Relaxed structures from a DFT study of these cases:
- the reaction C3H9Si* + H2 → C3H10Si + H* at a full inhibitor layer of (dimethylamino)trimethylsilane (bound by SiMe3(NMe2) + H* → SiC3H9* + C2H7N; 2.7 per nm²) on amorphous Al2O3 with 7.2 OH per nm²
- the reaction C3H9OSi* + H2 → C3H10OSi + H* at a full inhibitor layer of (dimethylamino)trimethylsilane (bound by SiMe3(NMe2) + H* → SiC3H9* + C2H7N; 2.7 per nm²) on amorphous Al2O3 with 7.2 OH per nm²
- H2 adsorbed on a full inhibitor layer of (dimethylamino)trimethylsilane (bound by SiMe3(NMe2) + H* → SiC3H9* + C2H7N; 2.7 per nm²) on amorphous Al2O3 with 7.2 OH per nm²

They can include metastable forms and reference structures, such as a clean host or a free molecule. Learned potentials proposed many of the starting structures, and made any amorphous part.

A slab (Al36C9H40O61Si3), relaxed in r2SCAN+rVV10 with the first 52 atoms held:
149
Lattice="10.3634 0 0 -0.0736 10.699 0 0 0 30" pbc="T T F"
H 0.559 4.656 6
H 9.607 0.713 6.199
H 5.632 10.403 6.731
O 0.467 5.129 6.829
O 9.748 10.666 6.761
H 9.216 6.821 7.071
O 5.081 10.394 7.52
H 5.85 3.325 7.611
H 1.074 0.032 7.696
O 8.667 6.339 7.703
O 9.895 2.857 7.856
O 7.309 9.059 7.923
O 7.394 1.112 8.008
O 5.21 2.731 8.013
O 2.407 3.369 8.13
Al 9.449 4.684 8.081
Al 1.776 5.05 8.104
O 2.843 6.349 8.106
Al 8.641 10.293 8.097
O 1.708 0.529 8.281
Al 1.059 2.227 8.485
Al 5.694 1.061 8.626
O 7.882 4.029 8.639
O 9.609 8.793 8.656
Al 8.473 2.212 8.85
Al 5.698 9.097 8.78
Al 8.071 7.672 8.858
O 3.776 9.044 9.201
Al 3.864 3.176 9.336
O 0.419 4.942 9.326
O 9.387 0.712 9.424
Al 3.141 7.388 9.432
O 4.031 1.361 9.509
O 6.329 7.542 9.528
Al 2.936 10.63 9.5
O 5.972 10.427 9.972
Al 6.879 4.149 10.114
O 0.801 2.328 10.245
O 5.134 4.168 10.174
Al 10.305 8.272 10.16
O 1.593 7.613 10.329
O 9.011 7.104 10.36
O 7.605 2.534 10.503
O 2.728 4.054 10.619
Al 0.226 0.58 10.739
O 4.096 6.629 10.674
Al 0.954 4.024 10.781
O 1.936 10.629 10.955
O 7.274 5.504 11.122
Al 5.875 6.843 11.183
O 9.971 9.604 11.252
Al 4.009 4.947 11.604
Al 5.877 10.118 11.638
Al 8.891 5.924 11.7
O 10.066 4.553 11.954
Al 8.004 1.815 12.094
Al 1.999 7.285 12.084
O 9.724 1.305 12.209
O 6.373 8.455 12.192
O 4.383 10.544 12.498
O 6.867 0.55 12.591
O 2.477 5.655 12.565
O 5.24 5.969 12.614
O 0.293 7.453 12.681
Al 2.549 10.4 12.69
O 4.489 3.602 12.809
Al 10.099 9.152 12.903
O 2.754 8.535 13.079
O 7.596 3.113 13.177
O 2.296 1.448 13.282
O 8.631 5.94 13.505
O 0.894 10.24 13.538
Al 0.374 1.224 13.728
Al 3.498 2.552 13.794
Al 6.006 3.345 13.811
Al 9.707 4.353 13.828
Al 7.081 8.525 13.868
Al 5.375 0.242 14.026
O 8.829 8.627 13.968
Al 2.262 5.408 14.302
Al 5.149 6.155 14.315
O 0.208 2.888 14.367
Al 9.967 7.059 14.447
O 5.051 1.913 14.5
O 0.558 5.526 14.539
O 2.581 3.724 14.799
O 6.51 7.154 14.782
O 6.618 9.99 14.803
H 1.628 3.35 14.852
O 6.037 4.73 14.931
O 3.513 6.555 14.866
O 3.875 10.008 14.902
O 9.419 0.837 14.959
Al 2.86 8.336 14.956
Al 7.652 5.639 15.09
O 1.013 8.031 15.206
O 8.642 4.168 15.342
Al 8.028 10.659 15.715
Al 9.229 2.52 15.762
H 3.84 10.206 15.849
O 8.866 6.763 15.935
H 2.28 1.05 16.033
H 0.937 8.112 16.168
O 7.599 1.617 16.29
H 8.558 7.596 16.34
H 1.824 1.488 16.432
O 3.014 8.455 16.714
O 8.412 9.49 16.924
H 6.985 1.891 16.973
H 0.62 5.552 17.069
O 10.133 2.575 17.229
H 6.177 7.895 17.24
H 2.063 4.651 17.566
H 5.192 6.459 17.594
H 5.171 10.622 17.593
H 1.105 9.677 17.687
H 0.461 0.573 17.944
C 1.09 5.026 17.902
C 5.448 7.468 17.932
Si 3.906 8.519 18.068
H 3.619 0.282 18.216
H 8.206 4.842 18.233
C 0.439 10.254 18.332
C 4.409 10.317 18.321
Si 9.087 9.549 18.432
Si -0.007 3.617 18.458
H 9.744 7.152 18.499
H 1.269 5.743 18.705
H 5.925 7.37 18.911
C 8.698 4.276 19.03
C 9.149 7.821 19.123
H 8.079 0.957 19.172
H 8.155 7.38 19.216
H 8.038 3.455 19.325
H 0.9 10.298 19.323
H 4.833 10.493 19.311
H 1.899 8.189 19.524
H 1.769 2.295 19.589
H 3.013 6.825 19.628
C 2.953 7.913 19.558
C 8.054 10.632 19.551
H 7.036 10.254 19.652
C 0.816 2.737 19.889
H 8.796 4.942 19.889
H 9.603 7.831 20.118
H 0.188 1.934 20.281
H 3.378 8.323 20.479
H 8.493 10.675 20.551
H 1.015 3.435 20.706

A slab (Al36C9H40O61Si3), relaxed in r2SCAN+rVV10 with the first 52 atoms held:
149
Lattice="10.3634 0 0 -0.0736 10.699 0 0 0 30" pbc="T T F"
H 0.559 4.656 6
H 9.607 0.713 6.199
H 5.632 10.403 6.731
O 0.467 5.129 6.829
O 9.748 10.666 6.761
H 9.216 6.821 7.071
O 5.081 10.394 7.52
H 5.85 3.325 7.611
H 1.074 0.032 7.696
O 8.667 6.339 7.703
O 9.895 2.857 7.856
O 7.309 9.059 7.923
O 7.394 1.112 8.008
O 5.21 2.731 8.013
O 2.407 3.369 8.13
Al 9.449 4.684 8.081
Al 1.776 5.05 8.104
O 2.843 6.349 8.106
Al 8.641 10.293 8.097
O 1.708 0.529 8.281
Al 1.059 2.227 8.485
Al 5.694 1.061 8.626
O 7.882 4.029 8.639
O 9.609 8.793 8.656
Al 8.473 2.212 8.85
Al 5.698 9.097 8.78
Al 8.071 7.672 8.858
O 3.776 9.044 9.201
Al 3.864 3.176 9.336
O 0.419 4.942 9.326
O 9.387 0.712 9.424
Al 3.141 7.388 9.432
O 4.031 1.361 9.509
O 6.329 7.542 9.528
Al 2.936 10.63 9.5
O 5.972 10.427 9.972
Al 6.879 4.149 10.114
O 0.801 2.328 10.245
O 5.134 4.168 10.174
Al 10.305 8.272 10.16
O 1.593 7.613 10.329
O 9.011 7.104 10.36
O 7.605 2.534 10.503
O 2.728 4.054 10.619
Al 0.226 0.58 10.739
O 4.096 6.629 10.674
Al 0.954 4.024 10.781
O 1.936 10.629 10.955
O 7.274 5.504 11.122
Al 5.875 6.843 11.183
O 9.971 9.604 11.252
Al 4.009 4.947 11.604
Al 5.878 10.119 11.639
Al 8.89 5.925 11.7
O 10.065 4.554 11.952
Al 8.003 1.815 12.093
Al 1.999 7.282 12.085
O 9.723 1.307 12.205
O 6.372 8.454 12.19
O 4.383 10.544 12.497
O 6.869 0.55 12.59
O 2.475 5.65 12.566
O 5.24 5.968 12.613
O 0.293 7.454 12.683
Al 2.548 10.396 12.7
O 4.488 3.601 12.81
Al 10.096 9.152 12.901
O 2.757 8.53 13.08
O 7.594 3.116 13.173
O 2.293 1.445 13.298
O 8.631 5.944 13.503
O 0.89 10.239 13.535
Al 0.368 1.225 13.723
Al 3.497 2.553 13.795
Al 6.007 3.345 13.812
Al 9.707 4.356 13.826
Al 7.078 8.525 13.866
Al 5.362 0.243 14.03
O 8.826 8.629 13.966
Al 2.262 5.401 14.304
Al 5.149 6.153 14.314
O 0.209 2.89 14.362
Al 9.969 7.06 14.448
O 5.049 1.915 14.503
O 0.558 5.527 14.537
O 2.577 3.715 14.807
O 6.508 7.154 14.779
O 6.604 9.988 14.802
H 1.619 3.345 14.852
O 6.038 4.73 14.93
O 3.513 6.549 14.862
O 3.834 10.034 14.891
O 9.417 0.842 14.952
Al 2.863 8.331 14.957
Al 7.653 5.642 15.089
O 1.019 8.029 15.212
O 8.641 4.171 15.335
Al 8.021 10.666 15.701
Al 9.226 2.525 15.76
H 3.768 10.259 15.831
O 8.867 6.767 15.934
H 0.939 8.102 16.174
O 7.595 1.623 16.276
H 8.563 7.601 16.34
O 3.052 8.439 16.709
H 6.955 1.913 16.928
O 8.428 9.496 16.902
H 0.68 5.565 17.056
O 10.134 2.596 17.22
H 6.217 7.86 17.228
H 2.111 4.638 17.543
H 5.26 10.606 17.476
H 5.209 6.453 17.641
H 1.185 9.649 17.583
H 0.56 0.58 17.676
H 5.153 2.918 17.651
H 5.655 3.399 17.922
C 1.146 5.026 17.884
C 5.488 7.47 17.94
Si 3.963 8.549 18.047
H 3.713 0.324 18.086
H 8.268 4.9 18.235
C 0.53 10.302 18.163
C 4.494 10.35 18.218
Si 0.03 3.632 18.444
Si 9.178 9.611 18.373
H 9.829 7.211 18.487
H 1.34 5.738 18.689
H 5.973 7.399 18.918
C 8.754 4.328 19.031
H 8.205 1.044 19.085
C 9.265 7.905 19.114
H 1.002 10.444 19.14
H 4.923 10.568 19.198
H 8.078 3.524 19.337
H 8.272 7.474 19.259
C 8.258 0.031 19.491
H 1.81 2.303 19.548
H 2.992 6.926 19.633
C 3.017 8.016 19.569
H 1.989 8.376 19.575
H 7.167 10.357 19.623
C 0.86 2.743 19.863
H 8.873 4.999 19.885
H 9.758 7.938 20.09
H 0.236 1.937 20.255
H 8.717 0.099 20.481
H 3.509 8.383 20.474
H 1.069 3.435 20.683

A slab (Al36C9H38O61Si3), relaxed in r2SCAN+rVV10 with the first 52 atoms held:
147
Lattice="10.3634 0 0 -0.0736 10.699 0 0 0 30" pbc="T T F"
H 0.559 4.656 6
H 9.607 0.713 6.199
H 5.632 10.403 6.731
O 0.467 5.129 6.829
O 9.748 10.666 6.761
H 9.216 6.821 7.071
O 5.081 10.394 7.52
H 5.85 3.325 7.611
H 1.074 0.032 7.696
O 8.667 6.339 7.703
O 9.895 2.857 7.856
O 7.309 9.059 7.923
O 7.394 1.112 8.008
O 5.21 2.731 8.013
O 2.407 3.369 8.13
Al 9.449 4.684 8.081
Al 1.776 5.05 8.104
O 2.843 6.349 8.106
Al 8.641 10.293 8.097
O 1.708 0.529 8.281
Al 1.059 2.227 8.485
Al 5.694 1.061 8.626
O 7.882 4.029 8.639
O 9.609 8.793 8.656
Al 8.473 2.212 8.85
Al 5.698 9.097 8.78
Al 8.071 7.672 8.858
O 3.776 9.044 9.201
Al 3.864 3.176 9.336
O 0.419 4.942 9.326
O 9.387 0.712 9.424
Al 3.141 7.388 9.432
O 4.031 1.361 9.509
O 6.329 7.542 9.528
Al 2.936 10.63 9.5
O 5.972 10.427 9.972
Al 6.879 4.149 10.114
O 0.801 2.328 10.245
O 5.134 4.168 10.174
Al 10.305 8.272 10.16
O 1.593 7.613 10.329
O 9.011 7.104 10.36
O 7.605 2.534 10.503
O 2.728 4.054 10.619
Al 0.226 0.58 10.739
O 4.096 6.629 10.674
Al 0.954 4.024 10.781
O 1.936 10.629 10.955
O 7.274 5.504 11.122
Al 5.875 6.843 11.183
O 9.971 9.604 11.252
Al 4.009 4.947 11.604
Al 5.878 10.119 11.639
Al 8.889 5.925 11.7
O 10.065 4.553 11.952
Al 8.002 1.815 12.093
Al 1.999 7.282 12.085
O 9.723 1.308 12.205
O 6.371 8.454 12.19
O 4.382 10.543 12.497
O 6.868 0.549 12.59
O 2.475 5.651 12.565
O 5.241 5.968 12.612
O 0.293 7.454 12.683
Al 2.548 10.397 12.7
O 4.488 3.602 12.81
Al 10.096 9.152 12.902
O 2.757 8.531 13.08
O 7.594 3.115 13.173
O 2.292 1.445 13.297
O 8.631 5.944 13.504
O 0.889 10.239 13.536
Al 0.369 1.226 13.722
Al 3.497 2.553 13.795
Al 6.007 3.345 13.812
Al 9.707 4.356 13.826
Al 7.079 8.525 13.866
Al 5.362 0.242 14.03
O 8.826 8.63 13.967
Al 2.262 5.4 14.303
Al 5.15 6.152 14.314
O 0.211 2.89 14.363
Al 9.97 7.06 14.448
O 5.049 1.914 14.5
O 0.558 5.526 14.536
H 1.616 3.344 14.847
O 2.576 3.715 14.805
O 6.508 7.154 14.779
O 6.605 9.987 14.802
O 9.412 0.846 14.949
O 6.039 4.729 14.931
O 3.514 6.547 14.859
O 3.837 10.033 14.894
Al 2.865 8.33 14.957
Al 7.653 5.642 15.089
O 1.02 8.028 15.213
O 8.642 4.171 15.335
Al 8.022 10.665 15.701
Al 9.228 2.526 15.762
H 3.775 10.254 15.834
O 8.868 6.766 15.935
H 0.942 8.093 16.175
O 7.594 1.621 16.282
H 8.564 7.6 16.342
O 3.059 8.432 16.708
O 8.431 9.501 16.906
H 6.994 1.884 16.982
H 0.66 5.565 17.054
O 10.128 2.594 17.225
H 6.222 7.832 17.241
H 2.109 4.655 17.523
H 5.283 10.569 17.5
H 5.2 6.424 17.607
H 1.198 9.63 17.564
H 0.587 0.566 17.653
C 1.143 5.03 17.876
C 5.483 7.43 17.936
H 3.744 0.301 18.118
Si 3.966 8.521 18.051
C 0.551 10.29 18.145
C 4.515 10.314 18.24
H 8.278 4.893 18.285
Si 0.045 3.627 18.448
Si 9.192 9.622 18.37
H 9.81 7.215 18.507
H 1.337 5.743 18.68
H 5.957 7.329 18.916
H 8.31 1.092 19.082
C 8.781 4.321 19.07
C 9.257 7.922 19.129
H 1.032 10.435 19.117
H 4.948 10.511 19.223
H 8.258 7.508 19.281
H 8.109 3.521 19.393
C 8.303 0.075 19.481
H 1.85 2.298 19.516
H 1.972 8.318 19.547
H 3.013 6.896 19.649
C 3.01 7.985 19.565
H 7.193 10.451 19.593
C 0.903 2.732 19.847
H 8.923 4.992 19.92
H 9.753 7.957 20.103
H 0.288 1.922 20.244
H 8.747 0.114 20.48
H 3.474 8.381 20.473
H 1.122 3.419 20.67

A slab (Al36C6H30O60Si2), relaxed in r2SCAN+rVV10 with the first 52 atoms held:
134
Lattice="10.3634 0 0 -0.0736 10.699 0 0 0 30" pbc="T T F"
H 0.559 4.656 6
H 9.607 0.713 6.199
H 5.632 10.403 6.731
O 0.467 5.129 6.829
O 9.748 10.666 6.761
H 9.216 6.821 7.071
O 5.081 10.394 7.52
H 5.85 3.325 7.611
H 1.074 0.032 7.696
O 8.667 6.339 7.703
O 9.895 2.857 7.856
O 7.309 9.059 7.923
O 7.394 1.112 8.008
O 5.21 2.731 8.013
O 2.407 3.369 8.13
Al 9.449 4.684 8.081
Al 1.776 5.05 8.104
O 2.843 6.349 8.106
Al 8.641 10.293 8.097
O 1.708 0.529 8.281
Al 1.059 2.227 8.485
Al 5.694 1.061 8.626
O 7.882 4.029 8.639
O 9.609 8.793 8.656
Al 8.473 2.212 8.85
Al 5.698 9.097 8.78
Al 8.071 7.672 8.858
O 3.776 9.044 9.201
Al 3.864 3.176 9.336
O 0.419 4.942 9.326
O 9.387 0.712 9.424
Al 3.141 7.388 9.432
O 4.031 1.361 9.509
O 6.329 7.542 9.528
Al 2.936 10.63 9.5
O 5.972 10.427 9.972
Al 6.879 4.149 10.114
O 0.801 2.328 10.245
O 5.134 4.168 10.174
Al 10.305 8.272 10.16
O 1.593 7.613 10.329
O 9.011 7.104 10.36
O 7.605 2.534 10.503
O 2.728 4.054 10.619
Al 0.226 0.58 10.739
O 4.096 6.629 10.674
Al 0.954 4.024 10.781
O 1.936 10.629 10.955
O 7.274 5.504 11.122
Al 5.875 6.843 11.183
O 9.971 9.604 11.252
Al 4.009 4.947 11.604
Al 5.881 10.116 11.637
Al 8.892 5.926 11.703
O 10.067 4.554 11.954
Al 8.004 1.817 12.092
Al 1.994 7.278 12.083
O 9.724 1.31 12.201
O 6.375 8.452 12.194
O 4.383 10.544 12.484
O 6.865 0.555 12.585
O 2.481 5.654 12.574
O 5.238 5.977 12.621
O 0.283 7.441 12.674
Al 2.551 10.398 12.692
O 4.492 3.602 12.8
Al 10.097 9.143 12.903
O 2.746 8.533 13.07
O 7.596 3.122 13.169
O 2.296 1.444 13.292
O 8.627 5.932 13.511
O 0.89 10.238 13.531
Al 0.371 1.223 13.716
Al 3.5 2.554 13.786
Al 6.007 3.346 13.805
Al 9.709 4.344 13.828
Al 7.076 8.522 13.874
Al 5.369 0.247 14.016
O 8.826 8.611 13.97
Al 2.263 5.409 14.313
Al 5.144 6.163 14.324
O 0.221 2.885 14.356
Al 9.961 7.046 14.447
O 5.052 1.916 14.493
O 0.557 5.521 14.543
H 1.624 3.345 14.839
O 2.583 3.719 14.795
O 6.51 7.154 14.805
O 6.609 9.995 14.792
O 9.409 0.839 14.934
O 6.032 4.728 14.927
O 3.507 6.573 14.879
Al 2.838 8.355 14.944
O 3.851 10.031 14.871
Al 7.65 5.615 15.089
O 0.991 8.033 15.191
O 8.647 4.15 15.344
Al 8.03 10.662 15.712
Al 9.255 2.509 15.773
H 3.779 10.246 15.813
O 8.868 6.732 15.95
H 0.919 8.175 16.146
O 7.623 1.617 16.313
H 8.54 7.545 16.361
O 2.943 8.558 16.696
H 8.387 9.548 16.8
H 7.043 1.867 17.033
O 10.214 2.528 17.194
H 1.027 5.455 17.18
H 5.709 7.19 17.328
H 5.591 10.123 17.294
H 2.389 4.346 17.431
C 1.504 4.784 17.901
H 4.314 0.345 18.002
H 4.421 6.171 17.994
C 4.967 7.107 18.13
Si 3.809 8.575 18.069
C 4.854 10.142 18.104
Si 0.293 3.458 18.445
H 8.694 4.96 18.424
H 1.841 5.385 18.749
H 5.41 10.233 19.04
H 5.509 7.05 19.077
C 9.154 4.309 19.173
H 1.987 1.876 19.31
H 8.404 3.585 19.502
H 2.024 7.693 19.542
C 2.649 8.588 19.527
H 1.985 9.455 19.481
C 1.11 2.376 19.731
H 9.411 4.931 20.035
H 0.426 1.599 20.08
H 3.189 8.635 20.476
H 1.439 2.948 20.602

A slab (Al36C9H40O61Si3), relaxed in r2SCAN+rVV10 with the first 52 atoms held:
149
Lattice="10.3634 0 0 -0.0736 10.699 0 0 0 30" pbc="T T F"
H 0.559 4.656 6
H 9.607 0.713 6.199
H 5.632 10.403 6.731
O 0.467 5.129 6.829
O 9.748 10.666 6.761
H 9.216 6.821 7.071
O 5.081 10.394 7.52
H 5.85 3.325 7.611
H 1.074 0.032 7.696
O 8.667 6.339 7.703
O 9.895 2.857 7.856
O 7.309 9.059 7.923
O 7.394 1.112 8.008
O 5.21 2.731 8.013
O 2.407 3.369 8.13
Al 9.449 4.684 8.081
Al 1.776 5.05 8.104
O 2.843 6.349 8.106
Al 8.641 10.293 8.097
O 1.708 0.529 8.281
Al 1.059 2.227 8.485
Al 5.694 1.061 8.626
O 7.882 4.029 8.639
O 9.609 8.793 8.656
Al 8.473 2.212 8.85
Al 5.698 9.097 8.78
Al 8.071 7.672 8.858
O 3.776 9.044 9.201
Al 3.864 3.176 9.336
O 0.419 4.942 9.326
O 9.387 0.712 9.424
Al 3.141 7.388 9.432
O 4.031 1.361 9.509
O 6.329 7.542 9.528
Al 2.936 10.63 9.5
O 5.972 10.427 9.972
Al 6.879 4.149 10.114
O 0.801 2.328 10.245
O 5.134 4.168 10.174
Al 10.305 8.272 10.16
O 1.593 7.613 10.329
O 9.011 7.104 10.36
O 7.605 2.534 10.503
O 2.728 4.054 10.619
Al 0.226 0.58 10.739
O 4.096 6.629 10.674
Al 0.954 4.024 10.781
O 1.936 10.629 10.955
O 7.274 5.504 11.122
Al 5.875 6.843 11.183
O 9.971 9.604 11.252
Al 4.009 4.947 11.604
Al 5.877 10.121 11.64
Al 8.89 5.924 11.701
O 10.064 4.552 11.953
Al 8.003 1.814 12.093
Al 1.998 7.285 12.084
O 9.724 1.307 12.205
O 6.371 8.455 12.19
O 4.382 10.543 12.502
O 6.87 0.549 12.59
O 2.474 5.654 12.561
O 5.24 5.967 12.612
O 0.291 7.454 12.682
Al 2.546 10.396 12.7
O 4.49 3.599 12.807
Al 10.095 9.152 12.902
O 2.755 8.532 13.081
O 7.598 3.114 13.177
O 2.291 1.445 13.295
O 8.629 5.94 13.504
O 0.889 10.238 13.538
Al 0.368 1.224 13.723
Al 3.497 2.551 13.793
Al 6.008 3.342 13.811
Al 9.704 4.352 13.826
Al 7.078 8.524 13.866
Al 5.359 0.238 14.037
O 8.826 8.628 13.968
Al 2.259 5.407 14.296
Al 5.15 6.15 14.314
O 0.207 2.886 14.367
Al 9.967 7.059 14.446
O 5.048 1.913 14.502
O 0.556 5.525 14.533
O 2.58 3.725 14.792
O 6.509 7.152 14.778
O 6.605 9.986 14.803
H 1.627 3.35 14.854
O 6.038 4.726 14.929
O 3.514 6.548 14.859
O 3.84 10.024 14.903
O 9.411 0.837 14.95
Al 2.865 8.329 14.96
Al 7.652 5.639 15.091
O 1.02 8.025 15.213
O 8.644 4.17 15.342
Al 8.019 10.662 15.707
Al 9.227 2.519 15.76
H 3.769 10.243 15.844
O 8.867 6.766 15.935
H 0.942 8.082 16.176
O 7.591 1.62 16.283
H 8.561 7.599 16.341
H 3.058 1.713 16.654
O 3.054 8.43 16.715
H 2.341 1.534 16.759
O 8.416 9.5 16.919
H 7.009 1.881 16.998
H 0.612 5.528 17.012
O 10.13 2.564 17.226
H 6.173 7.636 17.238
H 2.083 4.673 17.517
H 5.087 6.254 17.513
H 1.179 9.603 17.587
H 5.302 10.44 17.643
H 0.561 0.532 17.736
C 1.102 5.027 17.85
C 5.41 7.226 17.902
Si 3.947 8.384 18.07
C 0.531 10.239 18.193
H 8.249 4.84 18.285
H 3.829 0.14 18.425
Si 0.037 3.609 18.442
Si 9.159 9.601 18.393
C 4.58 10.121 18.404
H 9.693 7.176 18.53
H 1.264 5.762 18.64
H 5.868 7.047 18.879
H 8.356 1.106 19.078
C 8.767 4.282 19.071
C 9.161 7.9 19.151
H 1.012 10.351 19.169
H 8.147 7.522 19.296
H 8.108 3.477 19.408
H 5.085 10.18 19.369
C 8.311 0.097 19.494
H 1.862 2.297 19.495
C 2.951 7.816 19.548
H 1.915 8.153 19.511
H 2.949 6.726 19.619
H 7.19 10.519 19.621
C 0.92 2.735 19.838
H 8.906 4.965 19.913
H 9.652 7.917 20.128
H 0.314 1.93 20.259
H 8.767 0.135 20.486
H 3.394 8.199 20.472
H 1.154 3.434 20.645

A slab (Al36C9H40O61Si3), relaxed in r2SCAN+rVV10 with the first 52 atoms held:
149
Lattice="10.3634 0 0 -0.0736 10.699 0 0 0 30" pbc="T T F"
H 0.559 4.656 6
H 9.607 0.713 6.199
H 5.632 10.403 6.731
O 0.467 5.129 6.829
O 9.748 10.666 6.761
H 9.216 6.821 7.071
O 5.081 10.394 7.52
H 5.85 3.325 7.611
H 1.074 0.032 7.696
O 8.667 6.339 7.703
O 9.895 2.857 7.856
O 7.309 9.059 7.923
O 7.394 1.112 8.008
O 5.21 2.731 8.013
O 2.407 3.369 8.13
Al 9.449 4.684 8.081
Al 1.776 5.05 8.104
O 2.843 6.349 8.106
Al 8.641 10.293 8.097
O 1.708 0.529 8.281
Al 1.059 2.227 8.485
Al 5.694 1.061 8.626
O 7.882 4.029 8.639
O 9.609 8.793 8.656
Al 8.473 2.212 8.85
Al 5.698 9.097 8.78
Al 8.071 7.672 8.858
O 3.776 9.044 9.201
Al 3.864 3.176 9.336
O 0.419 4.942 9.326
O 9.387 0.712 9.424
Al 3.141 7.388 9.432
O 4.031 1.361 9.509
O 6.329 7.542 9.528
Al 2.936 10.63 9.5
O 5.972 10.427 9.972
Al 6.879 4.149 10.114
O 0.801 2.328 10.245
O 5.134 4.168 10.174
Al 10.305 8.272 10.16
O 1.593 7.613 10.329
O 9.011 7.104 10.36
O 7.605 2.534 10.503
O 2.728 4.054 10.619
Al 0.226 0.58 10.739
O 4.096 6.629 10.674
Al 0.954 4.024 10.781
O 1.936 10.629 10.955
O 7.274 5.504 11.122
Al 5.875 6.843 11.183
O 9.971 9.604 11.252
Al 4.009 4.947 11.604
Al 5.879 10.121 11.643
Al 8.89 5.928 11.705
O 10.064 4.553 11.953
Al 8.007 1.815 12.091
Al 1.992 7.282 12.085
O 9.728 1.311 12.202
O 6.372 8.452 12.194
O 4.38 10.532 12.511
O 6.871 0.555 12.581
O 2.473 5.652 12.557
O 5.237 5.971 12.616
O 0.283 7.445 12.678
Al 2.542 10.388 12.694
O 4.499 3.595 12.8
Al 10.089 9.144 12.902
O 2.747 8.528 13.087
O 7.609 3.117 13.177
O 2.3 1.432 13.3
O 8.625 5.935 13.511
O 0.885 10.234 13.529
Al 0.373 1.22 13.716
Al 3.504 2.548 13.784
Al 6.016 3.334 13.808
Al 9.702 4.348 13.823
Al 7.073 8.518 13.875
Al 5.346 0.229 14.047
O 8.821 8.62 13.97
Al 2.256 5.398 14.29
Al 5.149 6.145 14.319
O 0.228 2.888 14.356
O 5.051 1.908 14.498
O 0.556 5.524 14.535
Al 9.962 7.052 14.455
H 1.601 3.337 14.792
O 2.571 3.713 14.774
O 6.501 7.151 14.8
O 6.61 9.995 14.792
O 9.418 0.845 14.94
O 6.045 4.719 14.924
O 3.506 6.543 14.861
O 3.859 9.994 14.933
Al 2.85 8.322 14.968
Al 7.656 5.624 15.102
O 1.001 8.038 15.206
O 8.661 4.159 15.347
Al 8.02 10.678 15.69
Al 9.263 2.52 15.778
O 8.86 6.762 15.946
H 3.83 10.163 15.887
H 0.903 8.153 16.161
O 7.63 1.633 16.305
H 8.543 7.601 16.334
O 3.015 8.427 16.731
O 8.378 9.498 16.896
H 7.073 1.878 17.045
H 2.98 2.435 17.017
H 1.883 5.22 17.049
O 10.21 2.539 17.214
H 5.694 6.691 17.167
H 5.849 9.572 17.526
H 0.625 0.174 17.637
H 0.217 5.512 17.55
H 4.291 5.697 17.607
C 1.158 5.042 17.847
C 4.898 6.555 17.905
C 2.607 2.378 18.043
H 7.896 4.286 18.024
H 1.036 9.2 17.951
Si 3.893 8.131 18.065
Si 0.934 3.215 18.209
H 7.207 4.484 18.23
H 2.563 1.327 18.336
C 5.089 9.548 18.312
C 0.423 10.026 18.315
H 4.565 10.509 18.332
Si 8.971 9.643 18.431
H 3.345 2.873 18.683
H 1.536 5.55 18.737
H 9.169 7.199 18.785
H 8.628 1.319 18.926
H 5.377 6.312 18.858
H 7.157 0.379 19.254
C 8.245 0.378 19.329
H 7.596 7.782 19.331
C 8.662 8.02 19.299
H 5.613 9.448 19.266
H 0.827 10.317 19.288
H 1.886 7.523 19.449
C 2.844 8.017 19.613
C 0.366 3.042 19.982
H 2.637 9.007 20.023
H 9.754 3.511 20.137
H 0.279 1.994 20.276
H 9.032 8.043 20.327
H 8.502 0.353 20.392
H 3.383 7.452 20.379
H 1.076 3.522 20.661
